Sr6C2SeS (Pm)

This crystal was modelled from Sr3CSe (P3m1; itself a randomly generated crystal) by making a 1 + 1 superlattice of Se and S (11-20) planes (on the ordered crystal's own axes).

How was it computed?
PBEsol: plane-wave DFT (GPAW), gave the structure
MACE-MPA-0: machine-learned potential, relaxed for itself

Computing times, on virtual CPUs of a shared server
Method | k-points | One run
PBEsol (GPAW) | 8×5×3 | 2.3 min on 6 CPUs
r2SCAN (VASP) | 8×5×3 | not given
HSE06 (VASP) | 5×3×2 | not given
MACE-MPA-0 | n/a | under 1 s on 1 CPU
One run is the wall time to compute the 10-atom cell from scratch, at fixed geometry with those k-points, plus any analysis of its bands, orbitals and charges, which differs between methods.

The density of states is a broadened average over interpolated bands, and can be 20% or more from the value at the Fermi level itself. The orbitals' densities at the program's own Fermi level add up to more than the PBEsol density of states. Two such values in three are over 10% too low, and some by half. The formation energy's elemental references include diamond-cubic C and the S8 molecule.

Where are the atoms?
data_Sr6C2SeS
_symmetry_space_group_name_H-M 'Pm'
_symmetry_Int_Tables_number 6
_cell_length_a 7.106
_cell_length_b 4.097
_cell_length_c 10.688
_cell_angle_alpha 90
_cell_angle_beta 90.1
_cell_angle_gamma 90
loop_
_atom_site_label
_atom_site_fract_x
_atom_site_fract_y
_atom_site_fract_z
C1 0.0015 0 0.3265
C2 0.4992 0.5 0.3273
S1 0.3349 0 0.9774
Se1 0.8316 0.5 0.9791
Sr1 0.6625 0 0.1809
Sr2 0.1706 0.5 0.1794
Sr3 0.3334 0 0.4467
Sr4 0.8344 0.5 0.4442
Sr5 0.6581 0 0.8179
Sr6 0.1738 0.5 0.8252

What does the calculation predict?
Method | Formation energy (eV/atom) | Volume per atom (Å³) | Bulk modulus (GPa) | Density of states within 0.4 eV of E_F (states/eV per atom)
PBEsol | −0.341 | 31.11 | n/a | 1.01
MACE-MPA-0 | −0.413 | 32.67 | 27 | n/a

It has no band gap in PBEsol, and the states at the Fermi level are mainly C p and Sr d.

What is known of its stability?
At 0 K, MACE-MPA-0 finds no imaginary vibration in a supercell of 80 atoms.